Relaxed structures from a DFT study of interstitial Ni at the As core of the 90° Shockley partial in GaAs (F-43m)

They can include metastable forms and reference structures, such as a clean host or a free molecule. Learned potentials proposed many of the starting structures, and made any amorphous part.

The defect in the dipole's cell (As288Ga288Ni), relaxed in r2SCAN:
577
Lattice="19.6274 -19.6999 0.0151 21.968 19.6999 -0.0305 0 0 16.0337" pbc="T T T"
As 20.434 -16.828 0.012
Ga 22.725 -15.991 0.01
As 22.62 -13.536 0.006
Ga 17.986 -12.719 0.007
As 17.961 -10.261 0.005
As 24.875 -10.23 0.001
Ga 20.282 -9.439 0.005
As 20.32 -6.982 0.008
As 27.2 -6.983 0.005
Ga 22.637 -6.152 0.006
Ga 29.505 -6.205 0.021
Ga 8.598 -6.118 0.011
As 29.568 -3.756 0.037
As 8.51 -3.661 0.013
As 22.755 -3.695 0.01
Ga 3.833 -2.868 0.017
Ga 18.187 -2.878 0.004
Ga 25.07 -2.857 0.004
As 18.524 -0.432 0.005
As 25.356 -0.406 0
Ga 20.84 0.421 -0.005
As 21.123 2.871 0.004
As 28.081 2.871 0.015
As 14.352 3.001 -0.008
Ga 16.634 3.747 0.001
Ga 23.45 3.709 0.007
As 30.556 6.118 0.025
As 16.705 6.183 0.002
As 23.568 6.164 0.002
Ga 18.996 6.993 -0.004
Ga 25.894 6.986 0.007
As 19.019 9.442 -0.007
As 25.938 9.445 -0.003
Ga 14.429 10.204 0.014
Ga 21.321 10.252 -0.005
Ga 28.265 10.266 0.001
As 14.41 12.642 0.044
As 21.295 12.703 -0.005
As 28.247 12.729 -0.013
Ga 16.693 13.459 -0.018
Ga 23.595 13.536 -0.013
As 23.498 15.99 -0.015
Ga 18.863 16.785 -0.016
As 3.505 -0.415 0.093
Ga 1.186 0.424 0.065
Ga 7.916 0.4 0.056
Ga 30.475 3.641 0.074
Ga 31.87 -3.022 0.155
Ga 13.887 0.617 0.272
As 32.306 -0.621 0.526
Ga 11.644 0.609 1.307
As 34.64 -0.582 1.703
As 12.245 -3.575 1.85
Ga 12.18 -6.06 1.938
As 10.964 2.931 1.897
Ga 8.7 7.017 1.946
As 16.97 -16.822 1.996
Ga 19.277 -15.986 2.009
As 19.161 -13.536 2.007
As 26.042 -13.501 1.988
Ga 14.452 -12.758 2.007
Ga 21.469 -12.715 2.008
As 14.457 -10.275 2.002
As 21.434 -10.261 2.007
As 28.303 -10.252 1.99
Ga 30.614 -9.505 2
Ga 9.811 -9.399 2.016
Ga 16.793 -9.442 2.012
Ga 23.736 -9.431 2.009
As 30.607 -7.08 2.008
As 16.836 -6.974 2.018
As 23.764 -6.98 2.01
As 9.831 -6.905 2.007
Ga 19.173 -6.159 2.015
Ga 26.069 -6.169 2.006
As 5.04 -3.669 2.028
As 19.298 -3.699 2.024
As 26.154 -3.714 2.007
Ga 35.087 -2.991 1.971
Ga 21.633 -2.861 2.014
Ga 28.454 -2.916 2.018
Ga 14.686 -2.816 1.981
As 28.691 -0.457 1.971
As 21.914 -0.409 2.022
Ga 17.496 0.405 2.038
Ga 24.243 0.439 2.003
Ga 39.294 0.428 1.971
As 4.239 2.873 2
As 17.706 2.863 2.006
As 24.591 2.882 2.016
Ga 34.106 3.564 1.986
Ga 20.004 3.699 2.012
Ga 26.952 3.698 2.033
Ga 6.493 3.759 1.96
Ga 13.206 3.82 1.97
As 34.078 6.065 1.979
As 13.263 6.24 2
As 20.116 6.156 2.004
As 27.059 6.161 2.015
Ga 15.57 6.979 2.006
Ga 22.425 6.985 2.008
Ga 29.408 6.96 2.036
As 15.58 9.414 2.012
As 22.47 9.441 2.003
As 29.451 9.442 2.007
Ga 17.869 10.237 2.001
Ga 24.782 10.274 2.002
As 17.837 12.685 1.997
As 24.767 12.733 1.996
Ga 20.122 13.516 1.99
Ga 27.085 13.571 1.997
As 20.023 15.97 1.982
Ga 22.301 16.814 1.978
As 21.979 19.27 1.985
Ga 32.894 -6.301 2.087
Ga 7.36 -2.792 2.063
As 15.207 -0.405 2.062
Ga 4.68 0.428 2.081
As 31.658 2.752 2.081
As 32.855 -3.873 2.18
As 7.056 -0.337 2.208
Ga 30.974 0.357 2.331
As 11.76 -0.366 3.635
Ga 35.704 0.415 3.828
Ga 11.2 -2.756 3.913
As 38.092 -0.43 3.899
Ga 9.855 3.806 3.926
As 9.841 6.237 3.943
As 20.434 -16.825 4.012
Ga 22.728 -15.993 4.018
As 15.667 -13.547 4.005
As 22.613 -13.544 4.012
Ga 17.991 -12.721 4.01
Ga 24.904 -12.719 4.008
As 10.974 -10.263 4.016
As 17.966 -10.263 4.011
As 24.86 -10.274 4.01
Ga 27.155 -9.475 4
Ga 13.299 -9.394 3.998
Ga 20.286 -9.443 4.012
As 20.324 -6.986 4.014
As 27.153 -7.043 4.009
As 13.324 -6.906 3.98
Ga 29.461 -6.33 4.008
Ga 22.637 -6.154 4.013
Ga 15.68 -6.116 4.022
Ga 8.681 -6.008 4.021
As 29.447 -3.917 3.998
As 22.753 -3.699 4.014
As 36.23 -3.749 3.992
As 15.777 -3.649 4.035
As 8.712 -3.5 4.028
Ga 3.796 -2.873 4.016
Ga 18.158 -2.856 4.028
Ga 25.064 -2.871 4.01
As 3.45 -0.419 4.018
As 25.323 -0.418 4.01
Ga 1.128 0.421 4.001
Ga 27.627 0.402 3.96
As 28.12 2.833 4.033
As 14.277 2.869 3.96
As 21.129 2.873 4.019
As 35.401 2.856 3.96
As 7.572 3 3.99
Ga 16.572 3.676 4.004
Ga 23.455 3.71 4.019
Ga 37.738 3.697 3.96
As 16.676 6.131 4.007
As 30.578 6.095 4.049
As 23.579 6.169 4.011
Ga 32.92 6.946 3.99
Ga 12.132 7.019 4.003
Ga 18.971 6.962 4.008
Ga 25.906 7.002 4.012
As 12.126 9.445 4.008
As 19.006 9.417 4.004
As 25.963 9.468 4.003
Ga 14.438 10.188 4.021
Ga 21.305 10.249 4.003
Ga 28.295 10.31 4.003
As 14.426 12.615 4.046
As 21.276 12.705 3.995
As 28.311 12.79 3.994
Ga 16.683 13.497 3.996
Ga 23.576 13.534 3.993
As 23.468 15.988 3.984
Ga 18.852 16.819 3.964
As 18.499 -0.411 4.094
Ga 14.056 0.393 4.052
Ga 20.836 0.422 4.057
Ga 30.546 3.603 4.089
Ga 31.665 -3.052 4.178
Ga 8.091 0.615 4.287
As 31.138 -0.647 4.651
Ga 10.323 0.605 5.331
As 28.88 -0.612 5.795
As 34.803 -0.46 5.875
Ga 39.231 0.416 5.935
As 10.938 2.931 5.908
As 16.95 -16.827 6.001
Ga 19.266 -15.998 6.012
As 19.154 -13.543 6.017
As 26.039 -13.5 6.026
Ga 14.498 -12.705 6.008
Ga 21.464 -12.723 6.019
As 21.428 -10.268 6.019
As 28.304 -10.255 6.005
As 14.481 -10.239 6.001
Ga 30.606 -9.478 6.029
Ga 9.814 -9.398 6.023
Ga 16.813 -9.428 6.014
Ga 23.73 -9.441 6.013
As 16.855 -6.969 6.012
As 23.754 -6.991 6.019
As 30.599 -7.049 6.036
As 9.831 -6.907 6.026
Ga 19.189 -6.155 6.019
Ga 26.059 -6.195 6.016
Ga 12.179 -6.061 6.007
As 5.014 -3.697 6.007
As 19.318 -3.7 6.019
As 26.126 -3.748 6.019
As 12.234 -3.573 6.007
Ga 28.425 -3.015 5.985
Ga 21.654 -2.864 6.025
Ga 35.073 -2.924 5.977
Ga 7.321 -2.813 6.008
As 21.978 -0.417 6.04
Ga 4.495 0.419 6.042
Ga 24.296 0.439 6.034
As 4.232 2.879 6.01
As 17.681 2.861 6.019
As 24.602 2.885 6.022
Ga 13.227 3.719 5.974
Ga 19.994 3.687 6.017
Ga 26.957 3.702 6.009
Ga 34.211 3.697 5.993
Ga 6.496 3.761 6.018
As 20.111 6.147 6.013
As 13.25 6.169 5.994
As 27.062 6.165 6.014
As 34.141 6.157 5.99
Ga 8.704 7.007 5.965
Ga 15.552 6.951 6.011
Ga 22.42 6.977 6.01
Ga 29.406 6.979 6.024
As 15.576 9.391 6.019
As 22.466 9.433 6.003
As 29.45 9.454 6.009
Ga 17.861 10.234 6.005
Ga 24.778 10.263 6.003
As 17.833 12.688 5.996
As 24.757 12.72 5.992
Ga 20.117 13.53 5.991
Ga 27.072 13.551 5.989
As 20.012 15.989 5.973
Ga 22.295 16.829 5.981
As 21.97 19.286 5.968
Ga 32.9 -6.301 6.052
As 32.872 -3.874 6.097
Ga 14.644 -2.787 6.063
As 6.77 -0.402 6.085
Ga 17.316 0.414 6.092
As 31.888 2.827 6.095
As 14.924 -0.336 6.208
Ga 32.549 0.439 6.285
As 10.207 -0.388 7.636
Ga 10.823 -2.778 7.912
Ga 35.864 0.421 7.891
Ga 9.869 3.777 7.929
As 20.428 -16.827 8.02
Ga 22.72 -15.993 8.025
As 15.673 -13.531 8.018
As 22.617 -13.538 8.025
Ga 17.995 -12.712 8.023
Ga 24.9 -12.675 8.019
As 10.978 -10.261 8.032
As 17.968 -10.253 8.024
As 24.872 -10.234 8.02
Ga 13.312 -9.429 8.014
Ga 20.289 -9.435 8.025
Ga 27.175 -9.433 8.009
As 13.357 -6.954 7.992
As 20.328 -6.976 8.029
As 27.193 -6.989 8.023
Ga 29.495 -6.205 8.038
Ga 8.6 -6.118 8.029
Ga 15.706 -6.148 8.022
Ga 22.646 -6.149 8.028
As 29.534 -3.756 8.03
As 36.22 -3.755 7.978
As 8.512 -3.66 8.031
As 15.836 -3.69 8.019
As 22.774 -3.689 8.033
Ga 3.828 -2.864 8.02
Ga 18.197 -2.873 8.03
Ga 25.097 -2.86 8.031
As 18.539 -0.428 8.034
As 25.513 -0.417 7.97
As 38.175 -0.444 7.965
Ga 1.157 0.421 8.008
Ga 20.864 0.418 8.032
Ga 27.905 0.424 7.963
As 7.626 2.882 7.998
As 21.128 2.87 8.023
As 28.169 2.867 7.987
As 35.428 2.853 7.979
As 14.351 3.001 8.012
Ga 23.455 3.706 8.021
Ga 37.744 3.715 7.98
Ga 16.632 3.75 8.022
As 30.585 6.12 8.017
As 9.835 6.212 7.965
As 16.703 6.185 8.021
As 23.57 6.162 8.017
Ga 32.928 6.947 8.003
Ga 12.131 6.992 7.996
Ga 18.993 6.995 8.014
Ga 25.898 6.982 8.016
As 12.125 9.426 8.01
As 19.019 9.443 8.009
As 25.941 9.442 8.01
Ga 14.433 10.187 8.02
Ga 21.319 10.259 8.003
Ga 28.266 10.269 8.013
As 14.417 12.619 8.035
As 21.292 12.711 7.987
As 28.248 12.731 8.002
Ga 16.681 13.489 7.996
Ga 23.591 13.543 7.994
As 23.493 15.997 7.977
Ga 18.85 16.795 7.976
Ga 31.845 -3.067 8.139
As 3.485 -0.413 8.08
Ga 7.918 0.401 8.07
Ga 30.567 3.64 8.05
Ga 13.883 0.618 8.292
As 32.347 -0.673 8.467
Ga 11.641 0.61 9.328
As 34.497 -0.503 9.707
As 12.244 -3.574 9.87
Ga 39.374 0.458 9.87
As 10.962 2.933 9.915
As 16.968 -16.825 10.009
Ga 19.283 -15.987 10.03
As 19.16 -13.54 10.026
As 26.044 -13.497 10.007
Ga 14.453 -12.775 10.029
Ga 21.471 -12.714 10.029
As 14.462 -10.286 10.027
As 21.438 -10.26 10.027
As 28.304 -10.241 10.011
Ga 30.608 -9.478 10.027
Ga 9.813 -9.396 10.039
Ga 16.795 -9.448 10.033
Ga 23.742 -9.424 10.03
As 16.842 -6.977 10.04
As 23.777 -6.972 10.032
As 30.604 -7.044 10.04
As 9.83 -6.903 10.029
Ga 19.181 -6.158 10.036
Ga 26.083 -6.153 10.03
Ga 12.18 -6.058 9.959
As 5.034 -3.667 10.036
As 19.317 -3.697 10.045
As 26.19 -3.698 10.039
Ga 21.659 -2.857 10.039
Ga 28.498 -2.895 10.048
Ga 35.087 -2.926 9.973
Ga 14.685 -2.815 10
As 22.001 -0.409 10.031
Ga 24.374 0.424 10.008
As 4.239 2.875 10.013
As 17.706 2.866 10.025
As 24.619 2.876 10.014
Ga 34.109 3.537 9.98
Ga 20.006 3.701 10.027
Ga 26.98 3.679 10.012
Ga 6.493 3.761 9.977
Ga 13.204 3.822 9.989
As 27.072 6.148 10.012
As 34.086 6.05 10.006
As 13.263 6.242 10.019
As 20.117 6.158 10.019
Ga 8.701 7.025 9.966
Ga 15.569 6.983 10.025
Ga 22.425 6.988 10.019
Ga 29.415 6.962 10.027
As 15.579 9.419 10.03
As 22.469 9.445 10.012
As 29.452 9.444 10.014
Ga 17.866 10.242 10.013
Ga 24.782 10.274 10.012
As 17.838 12.693 9.998
As 24.764 12.735 10.004
Ga 20.132 13.501 9.991
Ga 27.083 13.572 10.01
As 20.04 15.95 9.959
Ga 22.312 16.807 9.977
As 22.03 19.271 9.965
Ga 32.917 -6.342 10.075
As 32.907 -3.929 10.125
Ga 7.355 -2.791 10.076
As 15.205 -0.403 10.08
As 28.807 -0.443 10.053
Ga 4.667 0.428 10.077
Ga 17.493 0.408 10.055
As 31.662 2.797 10.091
As 7.047 -0.336 10.216
Ga 31.101 0.391 10.243
As 11.755 -0.365 11.653
Ni 34.199 0.401 11.842
Ga 11.194 -2.755 11.93
Ga 9.855 3.81 11.943
As 20.441 -16.824 12.031
Ga 22.736 -15.988 12.036
As 15.622 -13.644 12.029
As 22.623 -13.536 12.031
Ga 17.96 -12.773 12.031
Ga 24.915 -12.702 12.026
As 10.974 -10.277 12.036
As 17.95 -10.301 12.03
As 24.881 -10.25 12.029
Ga 20.275 -9.459 12.031
Ga 13.296 -9.406 12.019
Ga 27.177 -9.431 12.021
As 20.327 -6.997 12.033
As 27.197 -6.985 12.033
As 13.323 -6.914 11.998
Ga 22.645 -6.151 12.035
Ga 29.499 -6.204 12.044
Ga 15.678 -6.121 12.039
Ga 8.676 -6.005 12.038
As 15.778 -3.652 12.049
As 22.783 -3.694 12.038
As 36.257 -3.725 11.98
As 8.705 -3.497 12.044
Ga 3.798 -2.877 12.03
Ga 18.16 -2.856 12.039
Ga 25.105 -2.856 12.048
As 38.571 -0.521 11.958
As 3.466 -0.421 12.03
Ga 1.154 0.426 12.005
Ga 20.859 0.419 12.046
As 35.282 2.612 11.975
As 14.277 2.869 11.975
As 21.139 2.872 12.025
As 28.107 2.874 12.05
As 7.572 3.002 12.006
Ga 37.676 3.565 11.99
Ga 16.572 3.681 12.021
Ga 23.469 3.706 12.021
As 16.675 6.137 12.026
As 9.844 6.242 11.96
As 23.583 6.167 12.017
Ga 32.918 6.926 12.014
Ga 12.134 7.028 12.019
Ga 18.972 6.964 12.022
Ga 25.911 6.994 12.015
As 19.007 9.418 12.015
As 12.131 9.458 12.024
As 25.962 9.463 12.011
Ga 14.445 10.202 12.043
Ga 21.307 10.246 12.016
Ga 28.293 10.305 12.016
As 21.279 12.7 12.008
As 28.307 12.788 12.008
Ga 16.698 13.505 11.999
Ga 23.579 13.529 12.006
As 23.47 15.985 11.995
Ga 18.936 16.701 11.997
As 29.551 -3.757 12.059
Ga 31.848 -3.027 12.117
As 18.514 -0.411 12.096
As 25.432 -0.407 12.054
Ga 14.052 0.394 12.068
Ga 27.772 0.434 12.084
Ga 30.494 3.653 12.091
As 30.566 6.125 12.051
As 14.435 12.632 12.068
As 32.168 -0.596 12.221
Ga 8.081 0.615 12.302
Ga 36.378 0.117 12.359
Ga 10.316 0.604 13.346
As 10.937 2.929 13.923
As 16.961 -16.855 14.036
Ga 19.275 -15.998 14.033
As 19.156 -13.547 14.038
As 26.043 -13.496 14.043
Ga 14.448 -12.777 14.025
Ga 21.468 -12.718 14.035
As 14.459 -10.291 14.014
As 21.436 -10.262 14.036
As 28.31 -10.246 14.02
Ga 16.792 -9.459 14.028
Ga 30.609 -9.463 14.04
Ga 9.81 -9.401 14.037
Ga 23.741 -9.422 14.029
As 16.844 -6.992 14.025
As 23.779 -6.968 14.038
As 30.61 -7.031 14.049
As 9.827 -6.909 14.039
Ga 19.179 -6.168 14.032
Ga 12.175 -6.062 14.021
Ga 26.088 -6.146 14.038
As 5.009 -3.698 14.027
As 19.312 -3.71 14.029
As 12.231 -3.574 14.02
Ga 35.136 -2.977 14.01
Ga 21.647 -2.869 14.033
Ga 7.316 -2.812 14.027
As 34.771 -0.534 13.999
As 21.965 -0.419 14.039
Ga 24.278 0.44 14.027
As 4.234 2.88 14.029
As 17.685 2.86 14.03
As 24.591 2.887 14.036
Ga 34.105 3.52 14.019
Ga 13.227 3.717 13.988
Ga 20 3.687 14.026
Ga 26.939 3.72 14.043
Ga 6.499 3.763 14.035
As 34.089 6.038 14.005
As 20.113 6.147 14.025
As 13.252 6.168 14.007
As 27.053 6.176 14.032
Ga 8.707 7.014 13.98
Ga 15.551 6.959 14.03
Ga 22.425 6.975 14.023
Ga 29.398 6.979 14.047
As 15.574 9.402 14.044
As 22.466 9.432 14.019
As 29.445 9.455 14.028
Ga 17.864 10.231 14.017
Ga 24.779 10.258 14.017
As 17.84 12.683 14.005
As 24.755 12.717 14.01
Ga 20.135 13.497 14.025
Ga 27.07 13.548 14.007
As 20.046 15.948 14.033
Ga 22.324 16.808 14.014
As 22.103 19.277 14.031
Ga 32.909 -6.283 14.085
As 32.903 -3.857 14.134
As 26.205 -3.69 14.053
Ga 28.516 -2.869 14.07
Ga 14.641 -2.788 14.075
As 6.765 -0.401 14.106
As 28.917 -0.432 14.101
Ga 4.488 0.419 14.069
Ga 17.318 0.414 14.094
Ga 39.427 0.42 14.079
As 31.676 2.798 14.121
As 14.926 -0.336 14.218
Ga 31.335 0.358 14.311
As 10.206 -0.388 15.653
Ga 10.821 -2.778 15.927
Ga 35.914 0.415 15.925
Ga 9.87 3.776 15.944
As 15.661 -13.547 16.034
Ga 24.903 -12.673 16.033
As 10.969 -10.279 16.039
Ga 13.302 -9.441 16.02
Ga 27.179 -9.429 16.024
As 13.351 -6.963 16.001
Ga 15.699 -6.154 16.031
As 36.245 -3.8 16.019
As 15.829 -3.696 16.029
As 38.223 -0.451 16.001
Ga 27.677 0.437 16.001
As 35.404 2.827 16.013
As 7.627 2.881 16.015
Ga 37.73 3.699 16.008
As 9.837 6.211 15.979
Ga 32.907 6.923 16.012
Ga 12.134 6.987 16.007
As 12.129 9.42 16.015
